Relaxed point defects in Cu2ZnSnTe2Se2 (P1)

Each is one defect in a periodic cell, named by the atoms that it adds and removes. Nearby atoms may have rearranged, and its site needn't be the most stable one. Unless it was free, the lattice is the bulk crystal's, which may come from another functional.

Cu in place of one Se atom (Cu13Se11Sn6Te12Zn6, charge -1), relaxed in r2SCAN+rVV10:
48
Lattice="2.9531 -8.8125 -5.8751 2.9565 8.8231 -5.8886 11.7538 0.0023 -0.0323" pbc="T T T"
Cu 11.717 -0.027 -11.654
Te 7.327 1.568 -10.395
Se 10.377 -1.382 -10.22
Se 16.309 -1.288 -10.246
Te 13.101 1.536 -10.196
Cu 11.714 -2.879 -8.879
Zn 8.923 0.144 -8.922
Cu 5.811 2.99 -8.896
Cu 5.624 -2.949 -8.843
Zn 14.831 0.066 -8.778
Cu 11.698 2.936 -8.648
Se 10.337 -4.391 -7.571
Te 7.372 -1.547 -7.578
Se 10.202 1.599 -7.451
Te 7.485 4.335 -7.493
Te 13.273 -1.485 -7.403
Se 4.448 1.624 -7.421
Se 4.424 -4.309 -7.304
Te 13.345 4.228 -7.256
Cu 9.032 -2.932 -6.359
Sn 11.827 -5.774 -5.944
Cu 2.984 -2.982 -5.892
Sn 5.929 0.122 -5.898
Cu 8.855 2.863 -5.91
Sn 5.906 6.013 -5.926
Cu 3.002 8.707 -5.936
Cu 3.079 2.737 -5.793
Sn 11.793 6.069 -5.846
Sn 6.244 -5.432 -5.659
Sn 11.542 0.018 -5.649
Se 13.325 -4.3 -4.415
Se 13.427 1.497 -4.38
Se 7.493 1.55 -4.404
Cu 7.933 -4.013 -4.296
Te 4.405 -1.555 -4.285
Te 10.254 4.342 -4.34
Te 4.329 4.397 -4.301
Te 9.569 -2.038 -4.104
Zn 11.759 -3.036 -2.973
Zn 5.971 2.83 -2.964
Zn 12.084 2.947 -2.961
Zn 6.264 -2.882 -2.898
Cu 2.813 -0.044 -2.901
Cu 8.572 0.016 -2.904
Te 10.387 1.319 -1.662
Se 1.354 -1.423 -1.588
Te 4.413 1.376 -1.484
Se 7.238 -1.237 -1.336

Cu in place of one Se atom (Cu13Se11Sn6Te12Zn6, charge -3), relaxed in r2SCAN+rVV10:
48
Lattice="2.9531 -8.8125 -5.8751 2.9565 8.8231 -5.8886 11.7538 0.0023 -0.0323" pbc="T T T"
Cu 11.929 -0.313 -11.221
Te 7.314 1.511 -10.363
Se 16.305 -1.398 -10.274
Se 10.324 -1.561 -10.057
Te 13.161 1.476 -9.973
Zn 8.857 0.048 -8.857
Cu 11.685 -3.09 -8.774
Cu 5.654 -2.99 -8.775
Zn 15.027 0.023 -8.812
Cu 5.881 2.994 -8.802
Cu 11.657 3.104 -8.634
Te 7.542 4.588 -7.671
Se 4.073 -4.276 -7.49
Te 13.369 -1.618 -7.496
Se 10.224 1.578 -7.458
Se 10.215 -4.382 -7.375
Te 7.344 -1.579 -7.407
Se 4.348 1.735 -7.391
Te 13.127 4.542 -7.161
Sn 6.069 -5.75 -6.293
Cu 8.74 2.945 -6.144
Sn 11.855 0.139 -5.977
Sn 11.729 -5.857 -5.867
Cu 8.783 -3.108 -5.873
Sn 5.751 0.146 -5.896
Sn 5.905 5.872 -5.879
Sn 11.298 6.506 -5.891
Cu 14.672 8.733 -5.941
Cu 14.564 -3.142 -5.843
Cu 14.615 2.861 -5.832
Se 7.472 1.605 -4.606
Te 10.126 4.296 -4.476
Te 4.383 -1.75 -4.39
Te 10.274 -1.549 -4.437
Se 7.476 -4.412 -4.34
Se 13.249 -4.409 -4.32
Se 13.412 1.431 -4.276
Te 4.304 4.277 -4.205
Zn 7.017 -2.177 -3.51
Cu 8.506 -0.165 -3.288
Zn 11.791 2.877 -3.04
Cu 2.989 -0.163 -2.924
Zn 6.085 2.751 -2.913
Zn 11.819 -2.991 -2.823
Te 10.145 1.178 -1.671
Cu 7.004 -0.837 -1.571
Se 1.444 -1.396 -1.468
Te 4.992 0.795 -1.535

Cu in place of one Te atom (Cu13Se12Sn6Te11Zn6, charge -1), relaxed in r2SCAN+rVV10:
48
Lattice="2.9531 -8.8125 -5.8751 2.9565 8.8231 -5.8886 11.7538 0.0023 -0.0323" pbc="T T T"
Se 10.31 -1.389 -10.251
Cu 6.889 1.152 -10.156
Te 13.145 1.334 -10.248
Se 5.377 -0.662 -9.82
Cu 11.627 -2.93 -8.91
Zn 8.763 0.017 -8.864
Zn 15.028 0.131 -8.86
Cu 11.615 2.87 -8.845
Cu 5.601 2.988 -8.682
Cu 5.909 -2.777 -8.589
Te 13.347 -1.574 -7.57
Se 10.174 1.53 -7.474
Te 7.453 4.205 -7.465
Se 4.429 -4.342 -7.412
Se 10.275 -4.308 -7.417
Te 13.193 4.295 -7.433
Se 4.32 1.661 -7.195
Te 7.608 -1.597 -7.132
Cu 14.712 -3.093 -6.028
Sn 11.73 0.044 -5.951
Sn 11.756 -5.845 -5.939
Cu 8.854 2.741 -5.872
Sn 5.872 5.92 -5.898
Cu 8.781 8.64 -5.945
Sn 5.892 0.127 -5.79
Cu 14.596 2.907 -5.801
Sn 11.987 6.369 -5.783
Cu 8.879 -3.322 -5.722
Sn 5.478 -6.093 -5.623
Se 13.412 -4.45 -4.47
Te 10.19 4.446 -4.513
Se 7.307 -4.566 -4.401
Te 4.247 -1.581 -4.359
Se 13.26 1.492 -4.394
Te 10.224 -1.643 -4.293
Se 7.42 1.587 -4.295
Te 4.213 4.423 -4.248
Zn 11.882 3.093 -3.078
Zn 6.046 -2.997 -3.012
Cu 8.616 -0.071 -3.002
Cu 2.804 0.013 -2.976
Zn 11.935 -3.132 -2.943
Zn 5.915 2.958 -2.854
Te 10.368 1.359 -1.721
Se 1.437 -1.447 -1.587
Se 7.211 -1.415 -1.605
Te 4.341 1.367 -1.464
Cu 11.592 -0.288 -0.341

Cu in place of one Te atom (Cu13Se12Sn6Te11Zn6, charge -3), loosely relaxed in r2SCAN+rVV10:
48
Lattice="2.9531 -8.8125 -5.8751 2.9565 8.8231 -5.8886 11.7538 0.0023 -0.0323" pbc="T T T"
Te 13.135 1.307 -10.263
Se 10.266 -1.239 -10.174
Se 5.392 -0.487 -9.898
Cu 6.967 1.416 -9.693
Cu 11.582 -2.853 -8.924
Zn 15.06 0.142 -8.879
Cu 11.625 2.908 -8.889
Cu 5.902 -2.658 -8.769
Zn 8.915 0.142 -8.677
Cu 5.164 2.994 -8.597
Te 7.575 3.342 -8.03
Se 4.44 -4.341 -7.576
Te 13.418 -1.641 -7.587
Se 10.244 -4.272 -7.471
Te 13.177 4.337 -7.41
Se 10.415 1.51 -7.289
Te 7.558 -1.553 -7.177
Se 4.137 1.593 -7.028
Sn 6.261 5.884 -6.131
Cu 3.378 -8.4 -6.015
Cu 14.771 -3.199 -6.047
Cu 8.793 8.567 -5.971
Sn 5.374 -6.255 -5.851
Sn 11.687 -5.774 -5.924
Sn 11.904 -0.032 -5.876
Cu 8.743 2.593 -5.872
Cu 8.873 -3.257 -5.779
Sn 5.853 0.081 -5.734
Cu 14.52 3.004 -5.686
Sn 11.877 6.332 -5.708
Se 7.352 -4.68 -4.609
Te 9.992 4.416 -4.588
Se 13.273 -4.343 -4.423
Te 4.321 4.587 -4.381
Te 4.252 -1.71 -4.322
Te 10.187 -1.602 -4.286
Se 13.258 1.516 -4.291
Se 7.391 1.515 -4.218
Zn 6.018 -3.339 -3.089
Zn 11.712 3.122 -3.114
Cu 2.807 -0.071 -2.971
Cu 8.576 -0.134 -2.867
Zn 5.83 3.035 -2.941
Zn 11.889 -2.915 -2.788
Se 7.12 -1.625 -1.638
Te 4.436 1.318 -1.563
Te 10.342 1.383 -1.627
Se 1.46 -1.335 -1.439

Cu in place of one Sn atom (Cu13Se12Sn5Te12Zn6, charge -3), relaxed in r2SCAN+rVV10:
48
Lattice="2.9531 -8.8125 -5.8751 2.9565 8.8231 -5.8886 11.7538 0.0023 -0.0323" pbc="T T T"
Te 7.363 1.563 -10.369
Se 16.331 -1.373 -10.292
Se 10.421 -1.381 -10.214
Te 13.119 1.419 -10.231
Zn 14.878 0.017 -8.871
Zn 8.861 0.086 -8.918
Cu 5.785 2.891 -8.887
Cu 11.591 2.984 -8.864
Cu 5.703 -2.954 -8.797
Cu 11.642 -2.934 -8.83
Te 7.425 4.301 -7.5
Te 13.319 4.279 -7.454
Se 10.24 -4.301 -7.418
Te 7.432 -1.6 -7.448
Te 13.331 -1.586 -7.437
Se 4.384 1.582 -7.403
Se 10.229 1.582 -7.443
Se 4.482 -4.38 -7.328
Cu 5.903 -5.693 -5.881
Sn 11.773 -5.749 -5.9
Cu 3.036 -3.129 -5.925
Cu 8.771 -3.131 -5.854
Sn 5.903 0.101 -5.888
Sn 11.776 0.165 -5.904
Cu 2.978 2.807 -5.858
Cu 8.814 2.816 -5.925
Sn 5.924 6.011 -5.894
Sn 11.779 6.025 -5.912
Cu 3.018 8.746 -5.864
Cu 8.767 8.724 -5.937
Se 7.383 -4.446 -4.445
Se 13.357 -4.338 -4.387
Te 10.164 -1.54 -4.376
Se 7.457 1.542 -4.375
Se 13.361 1.536 -4.353
Te 10.18 4.335 -4.37
Te 4.304 -1.54 -4.337
Te 4.326 4.36 -4.313
Zn 6.135 -2.98 -3.05
Zn 11.911 -2.925 -2.967
Cu 8.662 -0.008 -2.958
Cu 2.886 0.035 -2.895
Zn 5.966 2.844 -2.855
Zn 11.985 3.041 -2.897
Te 10.357 1.356 -1.599
Se 1.423 -1.35 -1.534
Se 7.256 -1.351 -1.524
Te 4.356 1.48 -1.413

Cu in place of one Sn atom (Cu13Se12Sn5Te12Zn6, charge -2, atomic moments summing to 0.8 μB), relaxed in r2SCAN+rVV10:
48
Lattice="2.9531 -8.8125 -5.8751 2.9565 8.8231 -5.8886 11.7538 0.0023 -0.0323" pbc="T T T"
Te 7.366 1.565 -10.362
Se 16.333 -1.36 -10.293
Te 13.101 1.426 -10.251
Se 10.419 -1.391 -10.216
Zn 14.865 0.018 -8.872
Zn 8.867 0.075 -8.915
Cu 5.798 2.899 -8.878
Cu 11.582 2.991 -8.869
Cu 5.697 -2.937 -8.806
Cu 11.644 -2.941 -8.828
Te 7.433 4.295 -7.479
Te 13.303 4.285 -7.462
Se 10.226 -4.306 -7.42
Te 7.431 -1.595 -7.449
Te 13.334 -1.598 -7.44
Se 4.379 1.584 -7.414
Se 10.233 1.58 -7.445
Se 4.509 -4.361 -7.322
Cu 5.913 -5.705 -5.883
Sn 11.771 -5.746 -5.909
Cu 3.046 -3.123 -5.922
Cu 8.759 -3.125 -5.858
Sn 5.897 0.107 -5.888
Sn 11.78 0.153 -5.905
Cu 2.964 2.802 -5.873
Cu 8.833 2.811 -5.91
Sn 5.923 6.001 -5.896
Sn 11.778 6.025 -5.906
Cu 3.022 8.747 -5.867
Cu 8.762 8.706 -5.934
Se 7.37 -4.428 -4.444
Se 13.358 -4.346 -4.394
Te 10.153 -1.543 -4.375
Se 7.455 1.543 -4.371
Se 13.372 1.528 -4.353
Te 10.197 4.334 -4.355
Te 4.305 -1.542 -4.332
Te 4.305 4.365 -4.331
Zn 6.127 -2.973 -3.021
Zn 11.91 -2.931 -2.974
Cu 8.672 0.003 -2.954
Cu 2.884 0.025 -2.891
Zn 5.946 2.849 -2.874
Zn 12.014 3.036 -2.896
Te 10.371 1.366 -1.594
Se 1.421 -1.355 -1.529
Se 7.265 -1.342 -1.524
Te 4.353 1.473 -1.412

Zn in place of one Se atom (Cu12Se11Sn6Te12Zn7, charge -2), relaxed in r2SCAN+rVV10:
48
Lattice="2.9531 -8.8125 -5.8751 2.9565 8.8231 -5.8886 11.7538 0.0023 -0.0323" pbc="T T T"
Cu 11.741 -0.016 -11.638
Te 7.469 1.685 -10.482
Se 16.328 -1.235 -10.306
Se 10.401 -1.373 -10.196
Te 13.094 1.548 -10.163
Zn 8.934 0.177 -8.958
Cu 5.627 -2.882 -8.878
Cu 5.853 2.936 -8.948
Cu 11.679 -2.885 -8.816
Zn 14.817 0.016 -8.793
Cu 11.713 2.852 -8.494
Se 10.248 -4.395 -7.553
Te 7.387 -1.542 -7.586
Se 4.482 1.566 -7.469
Se 4.374 -4.237 -7.37
Te 13.237 -1.465 -7.357
Se 10.173 1.542 -7.367
Te 7.365 4.325 -7.41
Te 13.378 4.285 -7.303
Cu 8.543 -3.38 -6.228
Sn 11.786 -5.777 -5.97
Sn 6.415 -5.24 -5.91
Cu 14.7 -3 -5.914
Sn 5.908 0.059 -5.889
Cu 3.174 2.783 -5.911
Cu 8.823 2.87 -5.89
Sn 5.852 6.059 -5.873
Sn 11.796 6.082 -5.855
Sn 11.643 0.149 -5.514
Se 13.329 -4.35 -4.428
Te 9.726 -2.001 -4.4
Se 7.502 1.481 -4.412
Te 4.384 -1.62 -4.271
Se 13.58 1.661 -4.341
Te 4.306 4.386 -4.292
Te 10.226 4.365 -4.341
Zn 7.946 -4.026 -3.854
Zn 11.773 -2.981 -3.061
Cu 8.65 -0.115 -2.981
Zn 5.991 2.782 -2.996
Zn 12.073 2.987 -2.978
Cu 2.82 -0.04 -2.946
Zn 6.135 -2.966 -2.723
Te 10.368 1.333 -1.705
Se 1.343 -1.388 -1.618
Te 4.449 1.326 -1.514
Se 7.257 -1.236 -1.346
Cu 0.102 -0.001 -0.06

Zn in place of one Se atom (Cu12Se11Sn6Te12Zn7, charge -4), loosely relaxed in r2SCAN+rVV10:
48
Lattice="2.9531 -8.8125 -5.8751 2.9565 8.8231 -5.8886 11.7538 0.0023 -0.0323" pbc="T T T"
Cu 11.845 0.093 -11.676
Te 7.465 1.733 -10.405
Te 13.239 1.771 -10.358
Se 10.427 -1.27 -10.257
Se 16.253 -1.214 -10.28
Cu 5.565 -2.885 -8.88
Cu 11.557 -2.871 -8.872
Zn 14.673 0.122 -8.881
Zn 8.942 0.178 -8.922
Cu 5.977 2.931 -8.714
Cu 11.727 2.751 -8.581
Se 10.077 -4.386 -7.739
Te 7.347 -1.543 -7.594
Se 4.461 1.542 -7.481
Se 4.342 -4.309 -7.387
Te 13.194 -1.484 -7.416
Se 10.246 1.473 -7.311
Te 13.284 4.281 -7.329
Te 7.53 4.285 -7.181
Cu 8.474 -3.436 -6.289
Sn 12.167 -5.269 -6.144
Cu 14.535 -3.133 -5.997
Cu 3.137 2.81 -5.992
Sn 6.414 -5.265 -5.942
Sn 5.851 0.032 -5.861
Sn 5.884 6.092 -5.878
Cu 2.99 -8.729 -5.836
Sn 11.751 6.057 -5.822
Cu 8.983 2.774 -5.747
Sn 11.676 0.044 -5.454
Te 9.722 -2.137 -4.435
Se 7.488 1.419 -4.404
Se 13.613 1.628 -4.408
Te 4.23 4.437 -4.399
Te 4.297 -1.698 -4.322
Te 10.271 4.345 -4.216
Zn 7.929 -4.09 -3.878
Se 13.665 -4.055 -3.916
Zn 5.915 2.799 -3.119
Cu 8.632 -0.234 -3.047
Zn 11.799 -2.933 -2.946
Cu 2.792 -0.084 -2.947
Zn 12.08 2.805 -2.945
Zn 6.091 -3.034 -2.77
Te 10.337 1.216 -1.778
Te 4.441 1.312 -1.575
Se 1.311 -1.284 -1.475
Se 7.229 -1.293 -1.376

Zn in place of one Te atom (Cu12Se12Sn6Te11Zn7, charge -2), relaxed in r2SCAN+rVV10:
48
Lattice="2.9531 -8.8125 -5.8751 2.9565 8.8231 -5.8886 11.7538 0.0023 -0.0323" pbc="T T T"
Cu 11.757 -0.042 -11.723
Se 16.236 -1.477 -10.326
Te 7.177 1.383 -10.256
Se 10.424 -1.331 -10.197
Te 13.188 1.482 -10.22
Zn 14.866 -0.078 -8.877
Cu 11.554 2.865 -8.938
Cu 5.765 2.983 -8.855
Cu 5.774 -2.887 -8.841
Cu 11.624 -2.874 -8.81
Zn 8.944 0.098 -8.85
Zn 13.528 3.97 -7.763
Se 10.212 -4.32 -7.5
Se 4.35 1.593 -7.475
Se 10.194 1.681 -7.463
Se 4.408 -4.268 -7.421
Te 7.483 -1.592 -7.433
Te 13.224 -1.478 -7.394
Te 7.417 4.343 -7.45
Sn 11.947 5.722 -6.172
Sn 11.806 -5.71 -5.971
Cu 3.012 -2.985 -5.978
Cu 14.737 2.78 -5.988
Cu 8.896 -3.087 -5.943
Sn 5.902 0.14 -5.932
Cu 8.833 2.868 -5.865
Sn 5.918 6.065 -5.871
Cu 14.64 8.643 -5.94
Sn 5.922 -5.647 -5.76
Sn 11.619 0.192 -5.691
Se 13.448 -4.322 -4.496
Se 7.481 1.511 -4.377
Te 4.25 4.359 -4.426
Te 4.306 -1.496 -4.34
Se 13.415 1.697 -4.35
Te 10.174 4.435 -4.35
Se 7.627 -4.162 -4.199
Te 10.124 -1.807 -4.111
Cu 2.754 0.028 -2.96
Zn 5.958 2.88 -2.994
Zn 11.888 3.032 -2.975
Zn 12.01 -3.144 -2.911
Zn 6.073 -2.795 -2.855
Cu 8.621 -0.077 -2.945
Te 10.339 1.33 -1.637
Se 1.378 -1.392 -1.545
Te 4.421 1.352 -1.509
Se 7.275 -1.317 -1.372

Zn in place of one Te atom (Cu12Se12Sn6Te11Zn7, charge -4), loosely relaxed in r2SCAN+rVV10:
48
Lattice="2.9531 -8.8125 -5.8751 2.9565 8.8231 -5.8886 11.7538 0.0023 -0.0323" pbc="T T T"
Se 10.458 -1.297 -10.307
Te 7.362 1.426 -10.278
Te 13.298 1.566 -10.321
Se 16.273 -1.4 -10.242
Zn 8.902 -0.078 -8.853
Zn 14.821 0.006 -8.907
Cu 5.727 -2.967 -8.833
Cu 11.562 -2.914 -8.835
Cu 11.583 2.485 -8.794
Cu 5.842 2.804 -8.774
Zn 13.226 4.219 -7.919
Se 9.676 -3.992 -7.827
Se 4.244 -4.356 -7.565
Te 7.492 -1.773 -7.361
Te 13.281 -1.609 -7.436
Se 4.294 1.59 -7.44
Te 7.475 4.291 -7.44
Se 10.165 1.429 -7.291
Sn 11.807 -5.28 -6.162
Cu 14.518 2.97 -6.241
Sn 11.954 5.857 -6.059
Sn 5.914 0.108 -5.988
Cu 8.773 -8.688 -5.863
Cu 3.042 -3.082 -5.911
Sn 5.947 6.024 -5.9
Sn 6.014 -5.297 -5.773
Sn 11.769 0.023 -5.79
Cu 8.799 2.813 -5.839
Cu 2.983 8.658 -5.847
Cu 8.863 -3.298 -5.683
Te 4.098 4.379 -4.606
Se 13.374 1.628 -4.532
Te 10.144 4.41 -4.371
Se 13.596 -4.372 -4.296
Te 4.418 -1.58 -4.32
Se 7.42 1.51 -4.343
Te 10.245 -1.672 -4.197
Se 8.1 -4.147 -3.571
Zn 5.794 2.912 -3.11
Cu 2.796 0.015 -3.028
Zn 11.788 2.863 -3.035
Cu 8.653 -0.027 -2.911
Zn 12.113 -3.186 -2.846
Zn 6.196 -2.825 -2.743
Te 4.316 1.456 -1.558
Se 1.431 -1.375 -1.534
Te 10.357 1.305 -1.534
Se 7.285 -1.216 -1.32

Sn in place of one Se atom (Cu12Se11Sn7Te12Zn6, charge -2), loosely relaxed in r2SCAN+rVV10:
48
Lattice="2.9531 -8.8125 -5.8751 2.9565 8.8231 -5.8886 11.7538 0.0023 -0.0323" pbc="T T T"
Cu 11.695 -0.029 -11.653
Te 7.269 1.459 -10.375
Se 16.334 -1.432 -10.328
Se 10.349 -1.385 -10.217
Te 13.23 1.356 -10.163
Cu 11.647 -2.883 -8.874
Zn 8.91 0.097 -8.877
Cu 5.833 2.957 -8.887
Cu 5.702 -2.978 -8.832
Zn 14.946 -0.084 -8.819
Cu 11.796 2.758 -8.662
Se 10.316 -4.395 -7.538
Te 7.386 -1.6 -7.506
Se 4.46 1.563 -7.46
Te 7.451 4.383 -7.52
Se 4.263 -4.27 -7.441
Te 13.237 -1.512 -7.421
Se 10.23 1.549 -7.401
Te 13.391 4.243 -7.353
Cu 8.889 -3.145 -6.147
Cu 8.789 2.841 -5.972
Sn 11.752 6.034 -5.969
Cu 14.709 8.682 -5.986
Sn 11.781 -5.801 -5.909
Sn 5.988 -5.494 -5.855
Cu 14.661 -3.045 -5.928
Sn 5.897 0.078 -5.891
Cu 3.128 2.75 -5.887
Sn 5.871 5.99 -5.911
Sn 11.698 0.147 -5.694
Se 13.325 -4.347 -4.399
Te 9.959 -1.728 -4.375
Se 7.476 1.518 -4.427
Se 13.427 1.658 -4.362
Te 10.145 4.38 -4.429
Te 4.212 -1.485 -4.339
Te 4.329 4.325 -4.294
Sn 7.763 -4.259 -4.097
Zn 11.821 -2.976 -3.001
Zn 6.074 -2.751 -2.963
Cu 8.638 -0.031 -2.97
Zn 11.898 2.994 -3.033
Cu 2.738 0.044 -2.92
Zn 6.001 2.817 -2.949
Te 10.352 1.334 -1.662
Se 1.363 -1.399 -1.592
Te 4.404 1.359 -1.502
Se 7.228 -1.196 -1.407

Sn in place of one Se atom (Cu12Se11Sn7Te12Zn6, charge -1, atomic moments summing to 0.7 μB), relaxed in r2SCAN+rVV10:
48
Lattice="2.9531 -8.8125 -5.8751 2.9565 8.8231 -5.8886 11.7538 0.0023 -0.0323" pbc="T T T"
Cu 11.701 -0.033 -11.679
Te 7.255 1.44 -10.36
Se 16.307 -1.391 -10.294
Se 10.374 -1.396 -10.232
Te 13.156 1.434 -10.193
Cu 11.658 -2.897 -8.876
Zn 8.912 0.063 -8.895
Cu 5.801 2.938 -8.892
Cu 5.681 -2.955 -8.831
Zn 14.879 -0.031 -8.836
Cu 11.784 2.818 -8.6
Se 10.307 -4.383 -7.548
Te 7.393 -1.609 -7.496
Se 4.427 1.561 -7.452
Te 7.402 4.332 -7.465
Se 4.308 -4.295 -7.416
Te 13.264 -1.544 -7.43
Se 10.21 1.55 -7.409
Te 13.391 4.305 -7.364
Cu 8.909 -3.13 -6.127
Cu 14.695 8.678 -5.983
Sn 11.785 -5.783 -5.936
Cu 14.68 -3.066 -5.93
Sn 5.886 0.075 -5.892
Cu 3.092 2.761 -5.893
Cu 8.794 2.823 -5.938
Sn 5.86 6.003 -5.897
Sn 11.753 6.04 -5.918
Sn 6.003 -5.57 -5.843
Sn 11.76 0.164 -5.776
Se 13.325 -4.356 -4.407
Te 10.055 -1.632 -4.439
Se 7.461 1.504 -4.415
Se 13.43 1.617 -4.373
Te 10.161 4.354 -4.407
Te 4.265 -1.548 -4.338
Te 4.294 4.351 -4.308
Sn 7.742 -4.18 -4.132
Zn 11.85 -2.942 -3.03
Cu 2.764 -0.006 -2.957
Cu 8.65 -0.047 -2.99
Zn 5.988 2.844 -2.975
Zn 11.927 2.978 -3.01
Zn 6.027 -2.807 -2.817
Te 10.352 1.326 -1.663
Se 1.373 -1.39 -1.58
Te 4.413 1.339 -1.546
Se 7.257 -1.214 -1.408

Sn in place of one Te atom (Cu12Se12Sn7Te11Zn6, charge -2), relaxed in r2SCAN+rVV10:
48
Lattice="2.9531 -8.8125 -5.8751 2.9565 8.8231 -5.8886 11.7538 0.0023 -0.0323" pbc="T T T"
Cu 11.631 -0.018 -11.737
Se 16.313 -1.359 -10.305
Te 7.323 1.493 -10.328
Se 10.374 -1.403 -10.235
Te 13.188 1.375 -10.245
Cu 5.753 -2.932 -8.87
Zn 8.844 -0.03 -8.885
Zn 14.909 -0.034 -8.859
Cu 5.732 2.914 -8.939
Cu 11.618 -2.932 -8.841
Cu 11.707 2.603 -8.647
Se 4.242 -4.298 -7.624
Sn 13.408 4.196 -7.58
Te 7.388 4.31 -7.554
Se 10.182 -4.307 -7.474
Te 13.295 -1.581 -7.457
Te 7.443 -1.714 -7.385
Se 10.117 1.48 -7.373
Se 4.395 1.557 -7.43
Sn 5.896 6.019 -5.956
Sn 11.882 6.005 -6.049
Cu 14.724 8.748 -5.958
Sn 11.754 -5.715 -5.936
Cu 3.052 -3.088 -5.942
Sn 5.909 0.075 -5.91
Sn 11.765 0.13 -5.904
Cu 14.64 2.628 -5.943
Cu 8.74 2.856 -5.944
Sn 5.989 -5.23 -5.762
Cu 8.887 -3.176 -5.783
Se 13.372 -4.307 -4.475
Te 4.191 4.357 -4.504
Te 10.115 4.436 -4.488
Se 7.42 1.554 -4.402
Te 4.396 -1.615 -4.306
Te 10.209 -1.479 -4.329
Se 13.335 1.477 -4.342
Se 8.075 -4.219 -3.739
Zn 11.783 2.978 -3.103
Cu 8.61 0.021 -2.962
Zn 5.895 2.906 -2.999
Zn 11.914 -2.955 -2.946
Cu 2.905 -0.022 -2.932
Zn 6.241 -2.903 -2.817
Se 1.429 -1.32 -1.557
Te 10.311 1.375 -1.614
Te 4.354 1.5 -1.48
Se 7.247 -1.213 -1.404

Sn in place of one Cu atom (Cu11Se12Sn7Te12Zn6, charge +3), loosely relaxed in r2SCAN+rVV10:
48
Lattice="2.9531 -8.8125 -5.8751 2.9565 8.8231 -5.8886 11.7538 0.0023 -0.0323" pbc="T T T"
Te 13.262 1.338 -10.375
Se 10.43 -1.41 -10.26
Se 16.302 -1.378 -10.27
Te 7.22 1.415 -10.222
Zn 8.92 -0.059 -8.925
Cu 5.725 -2.916 -8.832
Cu 11.598 -2.948 -8.848
Cu 5.752 2.95 -8.83
Sn 11.675 2.998 -8.839
Zn 14.934 -0.039 -8.734
Te 13.298 -1.632 -7.486
Te 7.414 4.284 -7.454
Se 4.36 -4.284 -7.423
Se 10.202 -4.276 -7.441
Te 7.398 -1.59 -7.443
Se 4.397 1.594 -7.403
Se 10.168 1.478 -7.338
Te 13.461 4.405 -7.285
Sn 5.821 -5.85 -5.993
Sn 11.863 -5.629 -6.009
Cu 14.711 -3.087 -5.93
Cu 8.859 -3.028 -5.928
Sn 5.908 0.133 -5.875
Cu 8.8 2.834 -5.888
Sn 5.9 6.004 -5.9
Cu 8.79 8.658 -5.933
Cu 14.711 8.685 -5.928
Sn 11.891 0.055 -5.84
Cu 3.032 2.734 -5.816
Sn 11.663 6.083 -5.808
Se 7.355 -4.209 -4.472
Se 13.379 -4.336 -4.373
Te 4.28 -1.521 -4.372
Se 7.481 1.537 -4.374
Se 13.373 1.537 -4.354
Te 10.157 -1.507 -4.347
Te 10.143 4.322 -4.334
Te 4.299 4.382 -4.332
Zn 11.981 -2.849 -3.064
Cu 8.68 0.033 -2.961
Zn 6.031 2.943 -2.99
Zn 11.913 2.947 -2.971
Zn 5.932 -2.843 -2.865
Cu 2.793 -0.036 -2.945
Se 7.302 -1.319 -1.555
Te 4.492 1.314 -1.612
Te 10.363 1.339 -1.589
Se 1.413 -1.354 -1.511

Sn in place of one Cu atom (Cu11Se12Sn7Te12Zn6, charge +1), loosely relaxed in r2SCAN+rVV10:
48
Lattice="2.9531 -8.8125 -5.8751 2.9565 8.8231 -5.8886 11.7538 0.0023 -0.0323" pbc="T T T"
Se 10.484 -1.412 -10.286
Se 16.298 -1.339 -10.289
Te 7.332 1.452 -10.238
Te 13.173 1.454 -10.219
Cu 5.686 -2.944 -8.898
Cu 11.658 -2.939 -8.88
Zn 9.011 -0.05 -8.931
Zn 14.903 0.028 -8.782
Cu 5.785 2.919 -8.844
Sn 11.152 3.121 -8.785
Te 7.379 -1.56 -7.6
Se 4.283 -4.286 -7.513
Se 10.296 -4.3 -7.468
Te 13.332 -1.627 -7.489
Te 7.473 4.252 -7.488
Se 4.421 1.591 -7.388
Te 13.42 4.286 -7.313
Se 10.114 1.156 -7.08
Cu 9.007 -2.866 -6.113
Sn 5.832 -5.665 -6
Sn 11.823 -5.699 -5.914
Cu 2.988 -3.075 -5.897
Sn 5.944 0.107 -5.894
Cu 8.796 2.772 -5.883
Sn 5.961 5.962 -5.891
Sn 11.769 6.042 -5.881
Cu 3.024 8.708 -5.882
Cu 8.89 8.723 -5.894
Cu 3.036 2.701 -5.792
Sn 11.903 -0.068 -5.734
Se 7.209 -3.822 -4.836
Se 13.411 -4.351 -4.377
Te 4.203 -1.435 -4.361
Te 10.158 4.344 -4.417
Se 7.475 1.506 -4.33
Se 13.352 1.526 -4.324
Te 4.324 4.349 -4.326
Te 10.196 -1.637 -4.234
Zn 5.912 -2.822 -2.97
Zn 11.832 2.924 -3.005
Zn 11.995 -2.986 -2.923
Cu 2.787 0.031 -2.856
Cu 8.681 -0.029 -2.939
Zn 6.033 2.928 -2.949
Te 10.352 1.32 -1.558
Se 1.451 -1.396 -1.48
Se 7.281 -1.364 -1.54
Te 4.496 1.369 -1.523
